Relaxed structures from a DFT study of a neutral Pb atom on Si's site in H-covered Si(001)-2×1, strained by −3.0% in its plane

They can include metastable forms, forms that only their symmetry keeps from distorting, and reference structures, such as a clean host or a free molecule. Many lattices were held, and may come from another functional. Learned potentials proposed many of the starting structures, and made any amorphous part.

A slab (48 H, 1 Pb and 223 Si atoms), relaxed in r2SCAN+rVV10 with the first 64 atoms held:
272
Lattice="14.9135 0 0 0 14.9135 0 0 0 32.5" pbc="T T F"
H 1.111 1.864 6
H 2.618 1.864 6
H 4.839 1.864 6
H 6.346 1.864 6
H 8.568 1.864 6
H 10.074 1.864 6
H 12.296 1.864 6
H 13.803 1.864 6
H 1.111 5.593 6
H 2.618 5.593 6
H 4.839 5.593 6
H 6.346 5.593 6
H 8.568 5.593 6
H 10.074 5.593 6
H 12.296 5.593 6
H 13.803 5.593 6
H 1.111 9.321 6
H 2.618 9.321 6
H 4.839 9.321 6
H 6.346 9.321 6
H 8.568 9.321 6
H 10.074 9.321 6
H 12.296 9.321 6
H 13.803 9.321 6
H 1.111 13.049 6
H 2.618 13.049 6
H 4.839 13.049 6
H 6.346 13.049 6
H 8.568 13.049 6
H 10.074 13.049 6
H 12.296 13.049 6
H 13.803 13.049 6
Si 0 1.864 6.993
Si 3.728 1.864 6.993
Si 7.457 1.864 6.993
Si 11.185 1.864 6.993
Si 0 5.593 6.993
Si 3.728 5.593 6.993
Si 7.457 5.593 6.993
Si 11.185 5.593 6.993
Si 0 9.321 6.993
Si 3.728 9.321 6.993
Si 7.457 9.321 6.993
Si 11.185 9.321 6.993
Si 0 13.049 6.993
Si 3.728 13.049 6.993
Si 7.457 13.049 6.993
Si 11.185 13.049 6.993
Si 0 0 8.38
Si 3.728 0 8.38
Si 7.457 0 8.38
Si 11.185 0 8.38
Si 0 3.728 8.38
Si 3.728 3.728 8.38
Si 7.457 3.728 8.38
Si 11.185 3.728 8.38
Si 0 7.457 8.38
Si 3.728 7.457 8.38
Si 7.457 7.457 8.38
Si 11.185 7.457 8.38
Si 0 11.185 8.38
Si 3.728 11.185 8.38
Si 7.457 11.185 8.38
Si 11.185 11.185 8.38
Si 1.865 0 9.763
Si 5.592 0 9.769
Si 9.322 0 9.762
Si 13.048 0 9.769
Si 1.865 3.728 9.763
Si 5.592 3.729 9.769
Si 9.321 3.729 9.762
Si 13.049 3.729 9.769
Si 1.865 7.457 9.762
Si 5.592 7.457 9.769
Si 9.322 7.457 9.762
Si 13.048 7.457 9.768
Si 1.865 11.185 9.763
Si 5.592 11.185 9.769
Si 9.321 11.185 9.762
Si 13.049 11.185 9.769
Si 1.865 1.864 11.147
Si 9.321 1.865 11.146
Si 1.865 5.593 11.146
Si 9.321 5.593 11.146
Si 1.864 9.321 11.146
Si 9.321 9.321 11.146
Si 1.865 13.05 11.147
Si 9.321 13.049 11.146
Si 5.592 1.865 11.158
Si 13.048 1.865 11.157
Si 5.592 5.593 11.158
Si 13.048 5.593 11.158
Si 5.592 9.321 11.158
Si 13.048 9.321 11.158
Si 5.592 13.049 11.158
Si 13.048 13.049 11.158
Si 0.005 1.865 12.538
Si 3.722 1.864 12.54
Si 7.463 1.865 12.538
Si 11.178 1.865 12.54
Si 0.006 5.594 12.537
Si 3.722 5.593 12.54
Si 7.463 5.593 12.538
Si 11.178 5.593 12.54
Si 0.006 9.32 12.538
Si 3.721 9.32 12.54
Si 7.463 9.32 12.538
Si 11.177 9.32 12.54
Si 0.005 13.048 12.538
Si 3.722 13.049 12.54
Si 7.463 13.049 12.538
Si 11.177 13.049 12.54
Si 0.008 0 13.923
Si 3.72 0 13.928
Si 7.467 0 13.925
Si 11.173 0 13.926
Si 0.008 3.73 13.925
Si 3.715 3.729 13.927
Si 7.466 3.729 13.926
Si 11.171 3.729 13.927
Si 0.01 7.457 13.926
Si 3.718 7.457 13.928
Si 7.467 7.456 13.927
Si 11.172 7.457 13.928
Si 0.007 11.184 13.926
Si 3.714 11.185 13.927
Si 7.465 11.184 13.926
Si 11.17 11.184 13.927
Si 1.862 0.001 15.328
Si 5.596 0 15.295
Si 9.319 0 15.334
Si 13.048 0 15.292
Si 1.861 3.731 15.335
Si 5.591 3.729 15.292
Si 9.318 3.729 15.337
Si 13.047 3.731 15.292
Si 1.864 7.457 15.334
Si 5.593 7.457 15.294
Si 9.32 7.456 15.338
Si 13.048 7.457 15.293
Si 1.861 11.184 15.335
Si 5.59 11.184 15.292
Si 9.318 11.183 15.337
Si 13.046 11.183 15.292
Si 1.863 1.863 16.724
Si 5.596 1.866 16.672
Si 9.32 1.864 16.73
Si 13.049 1.866 16.669
Si 1.864 5.595 16.732
Si 5.593 5.592 16.673
Si 9.32 5.593 16.735
Si 13.047 5.594 16.673
Si 1.863 9.32 16.731
Si 5.593 9.321 16.673
Si 9.32 9.319 16.735
Si 13.046 9.32 16.673
Si 5.595 13.047 16.672
Si 9.32 13.049 16.73
Si 13.048 13.048 16.669
Si 1.862 13.052 16.724
Si 3.757 1.861 18.08
Si 7.429 1.868 18.092
Si 11.216 1.866 18.085
Si 14.884 1.863 18.083
Si 3.759 5.594 18.089
Si 7.425 5.592 18.093
Si 11.215 5.596 18.095
Si 14.881 5.594 18.088
Si 3.759 9.319 18.089
Si 7.425 9.321 18.093
Si 11.214 9.317 18.095
Si 14.881 9.321 18.088
Si 7.428 13.044 18.093
Si 11.215 13.047 18.086
Si 3.756 13.052 18.08
Si 14.883 13.052 18.084
Si 3.773 0 19.47
Si 7.413 0 19.474
Si 11.238 0 19.468
Si 14.87 0.001 19.474
Si 3.772 3.723 19.467
Si 7.42 3.731 19.486
Si 11.23 3.728 19.477
Si 14.873 3.726 19.469
Si 3.777 7.457 19.481
Si 7.411 7.456 19.482
Si 11.226 7.456 19.491
Si 14.866 7.458 19.478
Si 3.771 11.19 19.467
Si 7.42 11.181 19.486
Si 11.23 11.185 19.477
Si 14.872 11.189 19.47
Si 1.866 0.001 20.773
Si 9.329 0 20.764
Si 1.866 3.728 20.772
Si 9.33 3.74 20.792
Si 1.863 7.457 20.776
Si 9.313 7.456 20.794
Si 1.866 11.187 20.772
Si 9.329 11.172 20.793
Si 5.59 0 20.942
Si 13.053 0 20.947
Si 5.587 3.72 20.94
Si 13.056 3.721 20.94
Si 5.586 11.194 20.939
Si 13.055 11.192 20.94
Si 5.596 7.457 20.959
Si 13.05 7.457 20.958
Si 1.868 1.865 22.13
Si 9.329 1.859 22.125
Si 1.862 5.591 22.13
Si 1.861 9.323 22.13
Si 1.867 13.05 22.13
Si 9.328 13.054 22.125
Si 9.319 5.602 22.167
Si 9.318 9.31 22.167
Si 5.592 1.86 22.364
Si 13.054 1.863 22.365
Si 5.576 5.578 22.36
Si 13.055 5.578 22.36
Si 5.576 9.336 22.36
Si 13.054 9.335 22.36
Si 5.592 13.054 22.364
Si 13.053 13.05 22.365
Si 7.555 1.833 23.627
Si 0.097 1.864 23.641
Si 3.637 1.863 23.642
Si 11.096 1.861 23.638
Si 7.52 5.494 23.635
Si 0.093 5.589 23.642
Si 3.629 5.591 23.643
Si 0.092 9.325 23.642
Si 3.628 9.324 23.643
Si 7.519 9.419 23.635
Si 0.096 13.051 23.641
Si 3.637 13.051 23.642
Si 7.555 13.08 23.628
Si 11.096 13.052 23.639
Si 11.113 5.584 23.656
Si 11.113 9.329 23.657
Si 0.67 0.001 24.906
Si 3.062 0 24.907
Si 8.134 0 24.906
Si 10.523 0 24.906
Si 0.669 3.726 24.907
Si 3.061 3.726 24.907
Si 8.124 3.667 24.903
Si 10.516 3.717 24.91
Si 0.664 7.457 24.903
Si 3.058 7.457 24.905
Si 0.668 11.188 24.907
Si 3.06 11.189 24.907
Si 8.124 11.245 24.903
Si 10.516 11.196 24.911
Si 10.76 7.456 24.973
Pb 8.101 7.456 25.233
H 0.088 0 26.279
H 3.643 0 26.28
H 7.543 0 26.275
H 11.107 0 26.279
H 0.088 3.725 26.281
H 3.643 3.727 26.281
H 7.536 3.676 26.274
H 11.091 3.703 26.287
H 0.087 7.457 26.278
H 3.638 7.458 26.279
H 11.506 7.456 26.264
H 0.087 11.19 26.281
H 3.643 11.187 26.281
H 7.536 11.238 26.274
H 11.091 11.21 26.287
H 7.404 7.457 26.855

A slab (48 H, 1 Pb and 223 Si atoms), relaxed in r2SCAN+rVV10 with the first 64 atoms held:
272
Lattice="14.9135 0 0 0 14.9135 0 0 0 32.5" pbc="T T F"
H 1.111 1.864 6
H 2.618 1.864 6
H 4.839 1.864 6
H 6.346 1.864 6
H 8.568 1.864 6
H 10.074 1.864 6
H 12.296 1.864 6
H 13.803 1.864 6
H 1.111 5.593 6
H 2.618 5.593 6
H 4.839 5.593 6
H 6.346 5.593 6
H 8.568 5.593 6
H 10.074 5.593 6
H 12.296 5.593 6
H 13.803 5.593 6
H 1.111 9.321 6
H 2.618 9.321 6
H 4.839 9.321 6
H 6.346 9.321 6
H 8.568 9.321 6
H 10.074 9.321 6
H 12.296 9.321 6
H 13.803 9.321 6
H 1.111 13.049 6
H 2.618 13.049 6
H 4.839 13.049 6
H 6.346 13.049 6
H 8.568 13.049 6
H 10.074 13.049 6
H 12.296 13.049 6
H 13.803 13.049 6
Si 0 1.864 6.993
Si 3.728 1.864 6.993
Si 7.457 1.864 6.993
Si 11.185 1.864 6.993
Si 0 5.593 6.993
Si 3.728 5.593 6.993
Si 7.457 5.593 6.993
Si 11.185 5.593 6.993
Si 0 9.321 6.993
Si 3.728 9.321 6.993
Si 7.457 9.321 6.993
Si 11.185 9.321 6.993
Si 0 13.049 6.993
Si 3.728 13.049 6.993
Si 7.457 13.049 6.993
Si 11.185 13.049 6.993
Si 0 0 8.38
Si 3.728 0 8.38
Si 7.457 0 8.38
Si 11.185 0 8.38
Si 0 3.728 8.38
Si 3.728 3.728 8.38
Si 7.457 3.728 8.38
Si 11.185 3.728 8.38
Si 0 7.457 8.38
Si 3.728 7.457 8.38
Si 7.457 7.457 8.38
Si 11.185 7.457 8.38
Si 0 11.185 8.38
Si 3.728 11.185 8.38
Si 7.457 11.185 8.38
Si 11.185 11.185 8.38
Si 1.865 0 9.762
Si 5.592 0 9.769
Si 9.321 0 9.762
Si 13.048 0 9.769
Si 1.865 3.728 9.763
Si 5.593 3.729 9.769
Si 9.321 3.728 9.762
Si 13.049 3.728 9.769
Si 1.865 7.457 9.762
Si 5.592 7.457 9.768
Si 9.321 7.457 9.762
Si 13.048 7.457 9.769
Si 1.865 11.185 9.763
Si 5.592 11.185 9.769
Si 9.321 11.185 9.762
Si 13.048 11.185 9.769
Si 1.865 1.864 11.147
Si 9.321 1.865 11.146
Si 1.865 5.593 11.146
Si 9.32 5.593 11.146
Si 1.865 9.321 11.147
Si 9.32 9.321 11.146
Si 1.865 13.05 11.146
Si 9.319 13.049 11.146
Si 5.592 1.864 11.158
Si 13.048 1.864 11.159
Si 5.592 5.593 11.158
Si 13.047 5.593 11.158
Si 5.592 9.32 11.158
Si 13.048 9.321 11.159
Si 5.591 13.049 11.158
Si 13.046 13.049 11.157
Si 0.006 1.863 12.539
Si 3.722 1.864 12.54
Si 7.463 1.864 12.539
Si 11.177 1.864 12.541
Si 0.006 5.593 12.536
Si 3.722 5.593 12.539
Si 7.462 5.593 12.538
Si 11.176 5.593 12.54
Si 0.006 9.32 12.539
Si 3.722 9.321 12.54
Si 7.462 9.32 12.539
Si 11.176 9.321 12.541
Si 0.004 13.05 12.534
Si 3.722 13.05 12.541
Si 7.462 13.05 12.539
Si 11.175 13.05 12.539
Si 3.719 0.001 13.928
Si 7.465 0 13.927
Si 11.168 0 13.928
Si 0.008 3.729 13.924
Si 3.715 3.729 13.927
Si 7.465 3.729 13.926
Si 11.169 3.729 13.927
Si 0.009 7.455 13.925
Si 3.717 7.456 13.927
Si 7.466 7.456 13.928
Si 11.169 7.457 13.928
Si 0.008 11.187 13.922
Si 3.716 11.185 13.928
Si 7.464 11.185 13.926
Si 11.168 11.186 13.926
Si 0.008 14.911 13.924
Si 5.593 0.001 15.297
Si 9.316 0.001 15.338
Si 1.86 3.73 15.333
Si 5.59 3.73 15.293
Si 9.316 3.729 15.337
Si 13.046 3.73 15.29
Si 1.863 7.456 15.333
Si 5.591 7.456 15.295
Si 9.317 7.455 15.339
Si 13.046 7.455 15.29
Si 1.861 11.188 15.332
Si 5.592 11.185 15.296
Si 9.315 11.185 15.337
Si 13.045 11.186 15.287
Si 1.863 14.911 15.332
Si 13.046 14.912 15.289
Si 1.856 1.863 16.723
Si 5.592 1.867 16.674
Si 9.315 1.866 16.734
Si 13.042 1.864 16.665
Si 1.863 5.593 16.732
Si 5.591 5.592 16.675
Si 9.317 5.591 16.737
Si 13.044 5.592 16.672
Si 1.856 9.324 16.723
Si 5.591 9.32 16.674
Si 9.315 9.321 16.734
Si 13.042 9.321 16.665
Si 1.876 13.05 16.732
Si 5.598 13.049 16.676
Si 9.318 13.049 16.733
Si 13.051 13.048 16.667
Si 3.749 1.858 18.079
Si 7.423 1.87 18.097
Si 11.213 1.867 18.086
Si 14.874 1.863 18.08
Si 3.757 5.592 18.092
Si 7.422 5.592 18.097
Si 11.212 5.591 18.094
Si 14.879 5.593 18.086
Si 3.748 9.327 18.079
Si 7.423 9.317 18.097
Si 11.212 9.316 18.086
Si 14.874 9.322 18.08
Si 3.77 13.049 18.099
Si 7.428 13.049 18.099
Si 11.217 13.048 18.082
Si 14.89 13.049 18.078
Si 3.785 0.006 19.483
Si 7.417 0.005 19.484
Si 11.236 -0.001 19.467
Si 3.755 3.717 19.467
Si 7.41 3.733 19.492
Si 11.216 3.726 19.481
Si 14.851 3.725 19.468
Si 3.756 7.468 19.467
Si 7.411 7.453 19.49
Si 11.217 7.456 19.482
Si 14.851 7.461 19.469
Si 3.784 11.179 19.483
Si 7.416 11.18 19.485
Si 11.235 11.183 19.467
Si 14.878 11.187 19.464
Si 14.879 14.911 19.465
Si 1.871 0.001 20.773
Si 9.333 0.007 20.774
Si 1.843 3.723 20.767
Si 9.317 3.741 20.801
Si 9.317 7.443 20.801
Si 1.845 7.464 20.768
Si 1.87 11.185 20.773
Si 9.332 11.178 20.774
Si 5.571 3.705 20.939
Si 5.572 7.481 20.938
Si 13.061 11.191 20.93
Si 13.06 14.905 20.931
Si 5.602 0.012 20.965
Si 13.037 3.731 20.95
Si 13.038 7.453 20.952
Si 5.602 11.173 20.966
Si 1.872 1.865 22.132
Si 9.344 1.866 22.14
Si 1.77 5.593 22.109
Si 1.871 9.322 22.132
Si 9.342 9.317 22.139
Si 1.872 13.05 22.13
Si 9.334 13.049 22.119
Si 9.3 5.592 22.174
Si 13.068 1.851 22.344
Si 5.41 5.594 22.287
Si 13.067 9.333 22.345
Si 5.609 1.874 22.403
Si 13.008 5.592 22.379
Si 5.609 9.311 22.404
Si 5.597 13.05 22.368
Si 13.062 13.047 22.355
Si 11.131 1.847 23.633
Si 0.097 1.857 23.635
Si 3.52 5.593 23.608
Si 0.097 9.329 23.635
Si 11.129 9.335 23.632
Si 0.1 13.05 23.638
Si 7.563 13.048 23.622
Si 11.107 13.048 23.626
Si 3.641 13.05 23.644
Si 7.59 1.831 23.662
Si 3.635 1.869 23.654
Si 0.039 5.593 23.652
Si 11.065 5.591 23.67
Si 3.635 9.316 23.654
Si 7.589 9.352 23.663
Pb 7.355 5.592 23.976
Si 3.061 -0.001 24.91
Si 0.635 3.725 24.904
Si 3.026 3.733 24.902
Si 10.621 3.689 24.943
Si 0.635 7.461 24.905
Si 3.026 7.452 24.902
Si 10.621 7.493 24.942
Si 0.67 11.188 24.905
Si 3.063 11.187 24.909
Si 8.147 11.219 24.897
Si 10.538 11.193 24.898
Si 0.669 14.912 24.906
Si 8.147 14.876 24.897
Si 10.538 14.903 24.899
Si 8.26 3.48 25.144
Si 8.261 7.702 25.145
H 0.053 3.709 26.277
H 11.299 3.684 26.272
H 3.62 3.779 26.269
H 3.621 7.407 26.269
H 0.053 7.477 26.278
H 11.301 7.5 26.27
H 0.087 11.188 26.278
H 3.641 11.189 26.284
H 7.564 11.214 26.27
H 11.122 11.201 26.271
H 0.085 14.911 26.278
H 3.639 14.91 26.285
H 7.564 14.883 26.27
H 11.123 14.894 26.272
H 7.779 3.277 26.54
H 7.78 7.906 26.541

A slab (48 H, 1 Pb and 223 Si atoms), relaxed in r2SCAN+rVV10 with the first 64 atoms held:
272
Lattice="14.9135 0 0 0 14.9135 0 0 0 32.5" pbc="T T F"
H 1.111 1.864 6
H 2.618 1.864 6
H 4.839 1.864 6
H 6.346 1.864 6
H 8.568 1.864 6
H 10.074 1.864 6
H 12.296 1.864 6
H 13.803 1.864 6
H 1.111 5.593 6
H 2.618 5.593 6
H 4.839 5.593 6
H 6.346 5.593 6
H 8.568 5.593 6
H 10.074 5.593 6
H 12.296 5.593 6
H 13.803 5.593 6
H 1.111 9.321 6
H 2.618 9.321 6
H 4.839 9.321 6
H 6.346 9.321 6
H 8.568 9.321 6
H 10.074 9.321 6
H 12.296 9.321 6
H 13.803 9.321 6
H 1.111 13.049 6
H 2.618 13.049 6
H 4.839 13.049 6
H 6.346 13.049 6
H 8.568 13.049 6
H 10.074 13.049 6
H 12.296 13.049 6
H 13.803 13.049 6
Si 0 1.864 6.993
Si 3.728 1.864 6.993
Si 7.457 1.864 6.993
Si 11.185 1.864 6.993
Si 0 5.593 6.993
Si 3.728 5.593 6.993
Si 7.457 5.593 6.993
Si 11.185 5.593 6.993
Si 0 9.321 6.993
Si 3.728 9.321 6.993
Si 7.457 9.321 6.993
Si 11.185 9.321 6.993
Si 0 13.049 6.993
Si 3.728 13.049 6.993
Si 7.457 13.049 6.993
Si 11.185 13.049 6.993
Si 0 0 8.38
Si 3.728 0 8.38
Si 7.457 0 8.38
Si 11.185 0 8.38
Si 0 3.728 8.38
Si 3.728 3.728 8.38
Si 7.457 3.728 8.38
Si 11.185 3.728 8.38
Si 0 7.457 8.38
Si 3.728 7.457 8.38
Si 7.457 7.457 8.38
Si 11.185 7.457 8.38
Si 0 11.185 8.38
Si 3.728 11.185 8.38
Si 7.457 11.185 8.38
Si 11.185 11.185 8.38
Si 1.865 0 9.763
Si 5.592 0.001 9.768
Si 9.322 0 9.763
Si 13.048 0.002 9.767
Si 1.864 3.729 9.763
Si 5.592 3.729 9.769
Si 9.321 3.728 9.763
Si 13.049 3.728 9.769
Si 1.865 7.457 9.763
Si 5.592 7.457 9.768
Si 9.322 7.457 9.763
Si 13.048 7.457 9.768
Si 1.864 11.186 9.763
Si 5.592 11.185 9.768
Si 9.321 11.185 9.763
Si 13.049 11.182 9.768
Si 1.864 1.864 11.147
Si 9.321 1.864 11.147
Si 1.865 5.593 11.147
Si 9.321 5.593 11.147
Si 1.864 9.321 11.147
Si 9.321 9.321 11.147
Si 1.864 13.05 11.148
Si 9.321 13.049 11.147
Si 13.048 13.05 11.15
Si 5.592 1.865 11.157
Si 13.048 1.865 11.159
Si 5.592 5.593 11.158
Si 13.048 5.593 11.157
Si 5.591 9.32 11.158
Si 13.048 9.32 11.159
Si 5.591 13.05 11.156
Si 0.006 1.864 12.54
Si 3.722 1.865 12.54
Si 7.462 1.864 12.539
Si 11.178 1.865 12.542
Si 0.005 5.593 12.538
Si 3.722 5.593 12.541
Si 7.462 5.593 12.539
Si 11.179 5.593 12.54
Si 0.006 9.32 12.54
Si 3.721 9.321 12.54
Si 7.462 9.32 12.538
Si 11.177 9.32 12.541
Si 0 13.05 12.533
Si 7.46 13.05 12.538
Si 3.723 13.051 12.539
Si 11.182 13.05 12.535
Si 3.719 0.001 13.927
Si 7.465 0 13.926
Si 0.008 3.73 13.927
Si 3.715 3.729 13.927
Si 7.465 3.728 13.926
Si 11.172 3.73 13.929
Si 0.009 7.456 13.928
Si 3.717 7.457 13.928
Si 7.465 7.456 13.927
Si 11.173 7.456 13.929
Si 0.004 11.188 13.923
Si 3.717 11.186 13.926
Si 7.462 11.185 13.924
Si 11.176 11.189 13.922
Si 0.005 14.911 13.923
Si 11.178 14.911 13.925
Si 5.592 0.001 15.298
Si 13.049 0.004 15.297
Si 1.862 3.73 15.336
Si 5.591 3.728 15.294
Si 9.317 3.729 15.336
Si 13.047 3.73 15.295
Si 1.863 7.457 15.336
Si 5.591 7.458 15.295
Si 9.318 7.455 15.337
Si 13.048 7.456 15.297
Si 1.858 11.193 15.326
Si 5.59 11.185 15.296
Si 9.32 11.192 15.325
Si 13.046 11.182 15.296
Si 1.86 14.908 15.326
Si 9.322 14.906 15.327
Si 1.854 1.856 16.717
Si 5.592 1.867 16.676
Si 9.329 1.855 16.718
Si 13.048 1.87 16.68
Si 1.866 5.593 16.736
Si 5.59 5.592 16.674
Si 9.315 5.592 16.736
Si 13.047 5.592 16.678
Si 1.852 9.332 16.717
Si 5.59 9.32 16.677
Si 9.328 9.331 16.717
Si 13.047 9.317 16.68
Si 5.59 13.049 16.678
Si 9.31 13.048 16.731
Si 13.047 13.05 16.671
Si 1.87 13.05 16.731
Si 3.741 1.852 18.075
Si 7.442 1.854 18.075
Si 11.21 1.869 18.094
Si 14.887 1.87 18.094
Si 3.761 5.592 18.097
Si 7.419 5.593 18.097
Si 11.21 5.593 18.094
Si 14.884 5.593 18.093
Si 3.739 9.334 18.075
Si 7.441 9.335 18.075
Si 11.208 9.316 18.093
Si 14.884 9.318 18.093
Si 7.419 13.05 18.102
Si 14.886 13.05 18.08
Si 3.76 13.05 18.102
Si 11.207 13.05 18.08
Si 3.776 0.005 19.489
Si 7.405 0.005 19.488
Si 3.746 3.709 19.462
Si 7.435 3.71 19.463
Si 11.219 3.734 19.488
Si 14.877 3.734 19.488
Si 3.745 7.476 19.461
Si 7.434 7.477 19.461
Si 11.219 7.452 19.488
Si 14.876 7.452 19.487
Si 3.776 11.182 19.488
Si 7.404 11.182 19.489
Si 11.221 11.188 19.468
Si 14.873 11.189 19.469
Si 11.221 14.911 19.47
Si 14.873 14.911 19.469
Si 1.862 0.002 20.78
Si 9.318 0.003 20.781
Si 1.865 3.74 20.808
Si 9.317 3.741 20.809
Si 1.863 7.444 20.808
Si 9.317 7.445 20.808
Si 1.862 11.183 20.78
Si 9.318 11.184 20.78
Si 5.591 3.583 20.862
Si 13.048 3.729 20.946
Si 13.048 7.457 20.947
Si 5.589 7.603 20.861
Si 13.047 11.199 20.926
Si 13.047 14.901 20.927
Si 5.59 11.194 20.977
Si 5.591 14.907 20.977
Si 1.856 1.864 22.143
Si 9.324 1.865 22.144
Si 1.856 9.321 22.142
Si 9.324 9.321 22.143
Si 1.863 13.05 22.133
Si 9.317 13.05 22.134
Si 1.835 5.592 22.197
Si 9.347 5.593 22.198
Si 13.047 1.845 22.335
Si 13.047 9.342 22.336
Si 5.59 1.845 22.407
Si 13.048 5.593 22.364
Si 5.59 9.342 22.406
Si 13.047 13.05 22.358
Si 5.59 13.05 22.383
Pb 5.591 5.594 22.477
Si 0.065 1.847 23.63
Si 11.115 1.847 23.629
Si 0.066 9.339 23.629
Si 11.115 9.339 23.628
Si 0.087 13.05 23.637
Si 11.093 13.05 23.636
Si 3.628 13.05 23.65
Si 3.61 1.883 23.671
Si 7.57 1.882 23.673
Si 0.045 5.593 23.677
Si 11.138 5.593 23.677
Si 3.61 9.304 23.67
Si 7.57 9.305 23.671
Si 7.552 13.05 23.652
Si 3.447 5.593 23.869
Si 7.734 5.594 23.87
Si 3.046 -0.001 24.911
Si 8.137 -0.001 24.914
Si 0.548 3.697 24.937
Si 10.632 3.697 24.936
Si 0.549 7.489 24.936
Si 10.633 7.489 24.936
Si 0.654 11.19 24.906
Si 3.046 11.187 24.911
Si 8.136 11.187 24.912
Si 10.528 11.189 24.905
Si 0.653 14.91 24.906
Si 10.529 14.91 24.906
Si 2.931 3.666 25.022
Si 8.248 3.667 25.022
Si 2.933 7.521 25.022
Si 8.249 7.522 25.022
H 11.277 3.668 26.281
H 14.817 3.669 26.282
H 11.277 7.518 26.281
H 14.818 7.517 26.281
H 0.066 11.189 26.276
H 3.618 11.189 26.289
H 7.565 11.189 26.291
H 11.117 11.19 26.275
H 0.065 14.908 26.277
H 3.618 14.909 26.289
H 7.566 14.908 26.292
H 11.119 14.908 26.276
H 3.488 3.611 26.404
H 7.692 3.613 26.405
H 3.489 7.576 26.404
H 7.693 7.576 26.404
